Relaxed structures from a DFT study of interstitial Ta at the 90° Shockley partial in Si (Fd-3m)

They can include metastable forms and reference structures, such as a clean host or a free molecule. Learned potentials proposed many of the starting structures, and made any amorphous part.

The defect in the dipole's cell (Si576Ta, charge +2, net moment 3 μB), relaxed in r2SCAN:
577
Lattice="18.8602 -18.9094 0.0129 21.0645 18.9094 -0.0214 0 0 15.3992" pbc="T T T"
Si 19.651 -16.151 0.02
Si 21.837 -15.347 0.021
Si 15.095 -12.987 0.022
Si 21.744 -12.99 0.016
Si 17.314 -12.194 0.02
Si 23.928 -12.161 0.014
Si 10.551 -9.767 0.017
Si 17.27 -9.831 0.015
Si 23.901 -9.82 0.009
Si 19.495 -9.049 0.013
Si 19.52 -6.69 0.012
Si 8.256 -5.879 0.013
Si 15.077 -5.891 0.007
Si 21.748 -5.904 0.008
Si 28.339 -5.938 0.019
Si 28.38 -3.592 0.024
Si 8.186 -3.505 0.001
Si 15.169 -3.525 0.005
Si 21.846 -3.546 0.007
Si 3.682 -2.757 0.021
Si 17.443 -2.755 0.005
Si 24.081 -2.763 -0.003
Si 17.736 -0.406 0.013
Si 1.088 0.396 0.03
Si 20.253 2.747 0.005
Si 34.076 2.69 0.015
Si 7.342 2.791 0.003
Si 13.744 2.895 0.017
Si 29.232 3.374 0.027
Si 22.502 3.546 0.004
Si 15.953 3.606 0.007
Si 36.26 3.566 0.001
Ta 31.634 4.228 0.042
Si 29.32 5.847 0.034
Si 16.014 5.94 0.009
Si 22.611 5.904 0.003
Si 18.224 6.711 0.002
Si 24.855 6.683 0.007
Si 31.618 6.754 0.036
Si 24.886 9.049 0.004
Si 11.644 9.061 -0.011
Si 18.246 9.056 0.003
Si 13.849 9.823 0.023
Si 20.453 9.849 -0.002
Si 27.121 9.831 0.017
Si 20.422 12.204 -0.005
Si 27.101 12.208 0.003
Si 16.021 12.936 -0.014
Si 22.63 12.995 -0.005
Si 22.539 15.353 -0.007
Si 18.106 16.132 -0.012
Si 30.595 -2.864 0.145
Si 3.353 -0.399 0.083
Si 7.632 0.428 0.074
Si 13.826 12.156 0.054
Si 13.349 0.613 0.264
Si 31.138 -0.62 0.647
Si 11.136 0.617 1.256
Si 33.332 -0.615 1.662
Si 11.721 -3.419 1.808
Si 10.579 2.868 1.761
Si 16.341 -16.151 1.943
Si 18.539 -15.342 1.946
Si 18.433 -12.987 1.944
Si 25.027 -12.959 1.924
Si 13.943 -12.227 1.945
Si 20.639 -12.196 1.94
Si 13.909 -9.839 1.943
Si 20.601 -9.841 1.936
Si 27.188 -9.821 1.907
Si 16.149 -9.05 1.944
Si 29.406 -9.098 1.924
Si 22.809 -9.043 1.935
Si 29.399 -6.779 1.93
Si 16.172 -6.676 1.945
Si 22.833 -6.694 1.932
Si 9.434 -6.622 1.935
Si 18.419 -5.903 1.939
Si 25.048 -5.915 1.924
Si 11.689 -5.819 1.875
Si 25.132 -3.564 1.925
Si 18.517 -3.54 1.941
Si 33.749 -2.905 1.926
Si 20.768 -2.752 1.93
Si 14.058 -2.699 1.91
Si 21.04 -0.401 1.913
Si 27.592 -0.443 1.879
Si 23.312 0.386 1.863
Si 37.716 0.4 1.915
Si 23.603 2.735 1.918
Si 4.081 2.76 1.936
Si 16.965 2.756 1.936
Si 19.19 3.547 1.932
Si 25.894 3.499 1.934
Si 6.231 3.608 1.907
Si 12.713 3.73 1.922
Si 19.294 5.902 1.928
Si 25.975 5.873 1.924
Si 12.735 6.037 1.931
Si 14.949 6.738 1.934
Si 21.518 6.699 1.928
Si 8.345 6.767 1.863
Si 28.258 9.034 1.941
Si 14.953 9.066 1.944
Si 21.552 9.059 1.926
Si 17.152 9.846 1.928
Si 23.776 9.848 1.927
Si 17.118 12.189 1.925
Si 23.754 12.213 1.924
Si 19.309 12.987 1.92
Si 25.977 13.01 1.929
Si 19.215 15.337 1.912
Si 21.399 16.141 1.916
Si 21.088 18.5 1.926
Si 9.417 -9.028 1.969
Si 31.592 -6.015 2.015
Si 4.835 -3.533 1.95
Si 27.35 -2.8 1.952
Si 7.058 -2.704 1.959
Si 14.529 -0.371 2.01
Si 4.482 0.414 2.002
Si 16.747 0.402 1.961
Si 32.805 3.362 2.047
Si 32.769 5.876 1.993
Si 28.239 6.632 1.988
Si 31.573 -3.689 2.082
Si 6.795 -0.338 2.109
Si 30.355 2.623 2.063
Si 29.794 0.313 2.298
Si 11.235 -0.34 3.463
Si 34.261 0.307 3.677
Si 9.47 3.683 3.696
Si 26.091 -9.071 3.839
Si 26.092 -6.744 3.849
Si 12.795 -6.622 3.831
Si 24.072 -2.763 3.846
Si 10.66 -2.646 3.757
Si 24.286 -0.409 3.823
Si 36.578 -0.424 3.785
Si 1.107 0.404 3.847
Si 26.505 0.364 3.773
Si 13.685 2.783 3.828
Si 22.516 3.542 3.847
Si 36.25 3.547 3.841
Si 22.623 5.905 3.847
Si 9.451 6.007 3.765
Si 24.868 6.688 3.849
Si 18.236 9.038 3.848
Si 24.905 9.063 3.847
Si 20.413 12.195 3.846
Si 27.145 12.256 3.848
Si 22.619 12.985 3.846
Si 22.521 15.341 3.841
Si 18.112 16.138 3.837
Si 19.655 -16.148 3.872
Si 21.84 -15.341 3.872
Si 15.081 -12.999 3.875
Si 21.739 -12.991 3.866
Si 17.305 -12.207 3.868
Si 23.931 -12.194 3.859
Si 10.551 -9.851 3.88
Si 23.892 -9.852 3.857
Si 17.271 -9.843 3.865
Si 19.495 -9.057 3.861
Si 12.782 -9.021 3.857
Si 19.523 -6.698 3.859
Si 28.307 -6.044 3.851
Si 15.058 -5.865 3.868
Si 21.747 -5.905 3.856
Si 8.319 -5.798 3.871
Si 28.327 -3.737 3.859
Si 21.845 -3.551 3.851
Si 34.82 -3.614 3.878
Si 15.128 -3.488 3.872
Si 8.312 -3.384 3.857
Si 3.656 -2.767 3.866
Si 17.421 -2.741 3.868
Si 3.339 -0.406 3.872
Si 17.721 -0.392 3.922
Si 13.431 0.426 3.902
Si 19.992 0.396 3.872
Si 20.266 2.747 3.854
Si 26.971 2.691 3.881
Si 34.049 2.672 3.917
Si 7.297 2.893 3.858
Si 15.901 3.554 3.857
Si 29.349 5.827 3.932
Si 15.992 5.906 3.858
Si 18.206 6.688 3.851
Si 31.591 6.657 3.893
Si 11.643 6.772 3.852
Si 11.638 9.092 3.857
Si 13.856 9.815 3.875
Si 20.443 9.839 3.851
Si 27.144 9.863 3.861
Si 13.84 12.138 3.905
Si 16.019 12.952 3.859
Si 30.46 -2.872 4.014
Si 29.302 3.435 3.991
Si 7.706 0.603 4.125
Si 29.899 -0.62 4.522
Si 9.909 0.607 5.126
Si 27.689 -0.619 5.518
Si 10.447 2.851 5.629
Si 11.711 -3.43 5.742
Si 33.41 -0.438 5.715
Si 37.703 0.392 5.706
Si 8.359 6.747 5.715
Si 21.108 18.507 5.743
Si 16.316 -16.159 5.797
Si 18.521 -15.354 5.796
Si 18.422 -12.996 5.797
Si 25.025 -12.945 5.798
Si 13.946 -12.197 5.794
Si 20.63 -12.206 5.792
Si 20.591 -9.851 5.789
Si 13.921 -9.823 5.779
Si 27.195 -9.83 5.759
Si 22.799 -9.06 5.781
Si 29.4 -9.068 5.792
Si 9.424 -9.036 5.801
Si 16.156 -9.043 5.786
Si 16.183 -6.676 5.782
Si 22.816 -6.714 5.782
Si 29.396 -6.746 5.799
Si 9.434 -6.637 5.792
Si 31.599 -6.003 5.837
Si 18.427 -5.904 5.783
Si 25.027 -5.946 5.774
Si 11.682 -5.826 5.769
Si 4.82 -3.55 5.781
Si 25.085 -3.611 5.775
Si 18.531 -3.546 5.78
Si 27.295 -2.902 5.764
Si 20.78 -2.752 5.779
Si 33.703 -2.801 5.78
Si 7.028 -2.708 5.774
Si 14.018 -2.693 5.82
Si 21.059 -0.403 5.789
Si 4.32 0.408 5.823
Si 16.587 0.408 5.846
Si 23.297 0.401 5.77
Si 16.952 2.75 5.784
Si 4.083 2.772 5.785
Si 23.591 2.75 5.779
Si 19.186 3.54 5.775
Si 25.863 3.529 5.783
Si 32.842 3.521 5.81
Si 6.239 3.63 5.802
Si 12.659 3.584 5.755
Si 12.703 5.928 5.762
Si 19.292 5.898 5.775
Si 25.965 5.894 5.781
Si 32.791 5.892 5.795
Si 14.915 6.695 5.783
Si 21.519 6.69 5.773
Si 28.218 6.672 5.821
Si 14.936 9.035 5.796
Si 21.552 9.05 5.772
Si 28.255 9.056 5.791
Si 17.143 9.815 5.774
Si 23.776 9.836 5.773
Si 17.121 12.156 5.769
Si 23.75 12.201 5.768
Si 19.306 12.985 5.77
Si 25.97 12.995 5.772
Si 19.219 15.342 5.765
Si 21.406 16.145 5.767
Si 31.576 -3.679 5.888
Si 6.529 -0.373 5.885
Si 14.265 -0.332 5.948
Si 30.627 2.673 5.888
Si 31.226 0.366 6.164
Si 9.815 -0.372 7.311
Si 26.768 0.328 7.531
Si 10.409 -2.679 7.599
Si 24.446 -0.414 7.636
Si 34.52 0.367 7.598
Si 9.466 3.675 7.588
Si 9.443 5.998 7.641
Si 19.65 -16.152 7.721
Si 21.836 -15.347 7.721
Si 15.078 -12.993 7.721
Si 21.742 -12.991 7.717
Si 17.299 -12.198 7.721
Si 23.927 -12.161 7.714
Si 10.55 -9.857 7.722
Si 17.267 -9.833 7.716
Si 23.9 -9.82 7.709
Si 19.492 -9.05 7.713
Si 12.786 -9.046 7.703
Si 26.108 -9.041 7.685
Si 12.816 -6.662 7.678
Si 19.52 -6.69 7.713
Si 26.126 -6.702 7.698
Si 8.257 -5.879 7.714
Si 15.072 -5.893 7.708
Si 21.748 -5.902 7.708
Si 28.338 -5.937 7.719
Si 28.38 -3.592 7.725
Si 34.81 -3.639 7.679
Si 8.186 -3.506 7.701
Si 15.168 -3.527 7.706
Si 21.85 -3.544 7.707
Si 3.682 -2.758 7.721
Si 17.441 -2.755 7.705
Si 24.084 -2.756 7.697
Si 17.736 -0.406 7.713
Si 36.729 -0.415 7.661
Si 1.087 0.396 7.73
Si 19.974 0.398 7.693
Si 20.254 2.747 7.704
Si 27.015 2.688 7.663
Si 34.025 2.701 7.717
Si 7.342 2.79 7.702
Si 13.744 2.895 7.716
Si 29.32 3.434 7.74
Si 22.502 3.545 7.703
Si 15.953 3.606 7.706
Si 36.23 3.554 7.706
Si 29.359 5.83 7.724
Si 16.015 5.941 7.708
Si 22.611 5.903 7.703
Si 11.647 6.739 7.682
Si 18.225 6.71 7.702
Si 24.854 6.682 7.706
Si 31.602 6.652 7.712
Si 24.888 9.048 7.703
Si 11.643 9.06 7.688
Si 18.247 9.056 7.702
Si 13.848 9.823 7.721
Si 20.454 9.849 7.697
Si 27.122 9.833 7.716
Si 20.423 12.204 7.694
Si 27.102 12.208 7.703
Si 16.02 12.936 7.684
Si 22.63 12.995 7.695
Si 22.539 15.353 7.692
Si 18.106 16.13 7.687
Si 30.593 -2.862 7.848
Si 3.353 -0.399 7.782
Si 7.631 0.428 7.773
Si 13.826 12.156 7.751
Si 13.349 0.613 7.963
Si 31.129 -0.619 8.348
Si 11.136 0.617 8.955
Si 33.333 -0.619 9.345
Si 11.721 -3.421 9.508
Si 10.579 2.868 9.461
Si 16.337 -16.151 9.635
Si 18.535 -15.343 9.645
Si 18.428 -12.988 9.641
Si 25.027 -12.96 9.624
Si 13.899 -12.249 9.642
Si 20.635 -12.196 9.64
Si 13.897 -9.858 9.632
Si 20.6 -9.841 9.634
Si 27.187 -9.822 9.606
Si 16.137 -9.059 9.642
Si 29.405 -9.099 9.624
Si 9.426 -9.037 9.644
Si 22.808 -9.043 9.635
Si 29.399 -6.78 9.628
Si 16.168 -6.684 9.643
Si 22.833 -6.693 9.632
Si 9.436 -6.632 9.633
Si 18.415 -5.906 9.638
Si 25.049 -5.913 9.623
Si 11.687 -5.82 9.572
Si 25.136 -3.562 9.624
Si 18.516 -3.543 9.64
Si 33.748 -2.907 9.621
Si 20.767 -2.753 9.629
Si 14.057 -2.699 9.609
Si 21.041 -0.402 9.611
Si 27.603 -0.436 9.574
Si 23.312 0.387 9.558
Si 37.717 0.399 9.61
Si 23.61 2.737 9.614
Si 4.08 2.76 9.636
Si 16.964 2.756 9.636
Si 32.714 3.392 9.616
Si 19.19 3.547 9.631
Si 25.9 3.492 9.604
Si 6.231 3.608 9.606
Si 12.713 3.73 9.621
Si 32.725 5.805 9.628
Si 19.295 5.902 9.628
Si 25.979 5.868 9.618
Si 12.735 6.037 9.63
Si 14.949 6.739 9.633
Si 21.518 6.699 9.627
Si 8.344 6.766 9.562
Si 28.263 9.033 9.638
Si 14.953 9.066 9.642
Si 21.552 9.058 9.626
Si 17.152 9.845 9.626
Si 23.776 9.848 9.625
Si 17.118 12.188 9.622
Si 23.754 12.212 9.624
Si 19.31 12.985 9.62
Si 25.977 13.01 9.628
Si 19.215 15.335 9.61
Si 21.4 16.141 9.615
Si 21.088 18.499 9.625
Si 31.592 -6.019 9.714
Si 4.835 -3.533 9.65
Si 27.353 -2.793 9.651
Si 7.058 -2.704 9.658
Si 14.529 -0.371 9.71
Si 4.481 0.413 9.702
Si 16.746 0.402 9.66
Si 30.372 2.634 9.718
Si 28.238 6.634 9.654
Si 31.574 -3.696 9.777
Si 6.794 -0.338 9.809
Si 29.801 0.328 10.009
Si 11.234 -0.34 11.163
Si 34.264 0.3 11.36
Si 9.47 3.683 11.396
Si 26.091 -9.073 11.538
Si 12.778 -9.029 11.547
Si 26.091 -6.746 11.547
Si 12.794 -6.628 11.526
Si 28.306 -6.048 11.55
Si 21.844 -3.552 11.55
Si 24.07 -2.764 11.544
Si 10.66 -2.646 11.455
Si 24.285 -0.411 11.518
Si 36.58 -0.428 11.479
Si 1.106 0.403 11.546
Si 26.503 0.36 11.466
Si 34.033 2.666 11.453
Si 13.685 2.783 11.527
Si 22.515 3.542 11.538
Si 36.239 3.54 11.536
Si 22.624 5.905 11.547
Si 9.451 6.007 11.464
Si 24.87 6.688 11.54
Si 18.236 9.038 11.548
Si 24.905 9.063 11.545
Si 20.413 12.194 11.546
Si 27.145 12.256 11.548
Si 22.619 12.985 11.546
Si 22.521 15.341 11.54
Si 18.114 16.135 11.535
Si 19.656 -16.148 11.569
Si 21.84 -15.342 11.571
Si 15.071 -13.008 11.557
Si 21.739 -12.992 11.563
Si 17.296 -12.21 11.566
Si 23.931 -12.195 11.558
Si 10.55 -9.866 11.562
Si 23.892 -9.853 11.555
Si 17.267 -9.847 11.56
Si 19.492 -9.06 11.559
Si 19.521 -6.701 11.557
Si 15.056 -5.868 11.565
Si 21.745 -5.907 11.555
Si 8.319 -5.797 11.563
Si 28.326 -3.742 11.556
Si 34.822 -3.619 11.57
Si 15.127 -3.491 11.57
Si 8.312 -3.383 11.556
Si 3.656 -2.767 11.566
Si 17.42 -2.743 11.566
Si 3.338 -0.407 11.572
Si 17.72 -0.393 11.621
Si 13.431 0.427 11.602
Si 19.991 0.395 11.569
Si 20.265 2.747 11.553
Si 26.963 2.688 11.561
Si 7.297 2.892 11.558
Si 29.29 3.428 11.647
Si 15.901 3.555 11.556
Si 29.344 5.821 11.605
Si 15.991 5.906 11.558
Si 31.588 6.636 11.554
Si 18.206 6.689 11.551
Si 11.643 6.772 11.551
Si 11.638 9.091 11.556
Si 13.856 9.813 11.575
Si 20.443 9.839 11.55
Si 27.143 9.863 11.552
Si 13.841 12.135 11.604
Si 16.02 12.949 11.557
Si 30.463 -2.888 11.711
Si 7.705 0.603 11.825
Si 29.898 -0.642 12.207
Si 9.908 0.608 12.825
Si 27.688 -0.625 13.207
Si 10.447 2.851 13.329
Si 11.711 -3.429 13.44
Si 33.423 -0.449 13.401
Si 37.702 0.39 13.402
Si 32.9 3.443 13.402
Si 8.359 6.747 13.414
Si 21.109 18.506 13.444
Si 16.319 -16.162 13.483
Si 18.524 -15.355 13.493
Si 18.422 -12.997 13.491
Si 25.026 -12.945 13.497
Si 13.959 -12.214 13.497
Si 20.63 -12.206 13.49
Si 20.591 -9.852 13.487
Si 13.917 -9.832 13.468
Si 27.195 -9.83 13.459
Si 22.799 -9.061 13.48
Si 29.4 -9.069 13.492
Si 9.414 -9.032 13.469
Si 16.156 -9.05 13.483
Si 16.18 -6.681 13.479
Si 22.815 -6.716 13.481
Si 29.396 -6.747 13.498
Si 9.433 -6.63 13.486
Si 31.601 -6.009 13.538
Si 18.425 -5.907 13.481
Si 25.026 -5.949 13.473
Si 11.683 -5.827 13.463
Si 4.82 -3.55 13.481
Si 25.083 -3.614 13.473
Si 18.528 -3.548 13.479
Si 27.293 -2.907 13.461
Si 20.779 -2.755 13.477
Si 33.707 -2.812 13.475
Si 7.028 -2.707 13.472
Si 14.019 -2.693 13.518
Si 21.056 -0.405 13.488
Si 4.321 0.408 13.523
Si 16.588 0.408 13.545
Si 23.295 0.398 13.465
Si 30.586 2.592 13.512
Si 23.581 2.748 13.476
Si 4.084 2.772 13.484
Si 16.952 2.75 13.483
Si 19.186 3.54 13.475
Si 25.852 3.536 13.454
Si 6.24 3.63 13.502
Si 12.659 3.584 13.454
Si 12.703 5.928 13.461
Si 19.292 5.899 13.475
Si 25.963 5.899 13.481
Si 32.797 5.883 13.455
Si 14.915 6.695 13.483
Si 21.519 6.69 13.472
Si 28.224 6.668 13.494
Si 14.936 9.034 13.497
Si 21.552 9.05 13.472
Si 28.249 9.056 13.489
Si 17.143 9.815 13.474
Si 23.776 9.836 13.471
Si 17.121 12.156 13.469
Si 23.749 12.2 13.468
Si 19.305 12.985 13.47
Si 25.97 12.994 13.471
Si 19.219 15.342 13.465
Si 21.406 16.144 13.467
Si 31.578 -3.687 13.587
Si 6.529 -0.373 13.585
Si 14.265 -0.332 13.647
Si 31.232 0.327 13.849
Si 9.815 -0.372 15.01
Si 26.762 0.297 15.227
Si 10.409 -2.68 15.298
Si 24.433 -0.421 15.335
Si 34.511 0.35 15.299
Si 9.467 3.676 15.288
Si 9.443 5.998 15.341
Si 12.814 -9.038 15.401
Si 26.108 -9.041 15.384
Si 12.818 -6.651 15.377
Si 26.126 -6.701 15.398
Si 34.811 -3.638 15.381
Si 36.731 -0.41 15.363
Si 19.975 0.398 15.393
Si 26.929 2.663 15.362
Si 11.647 6.739 15.382
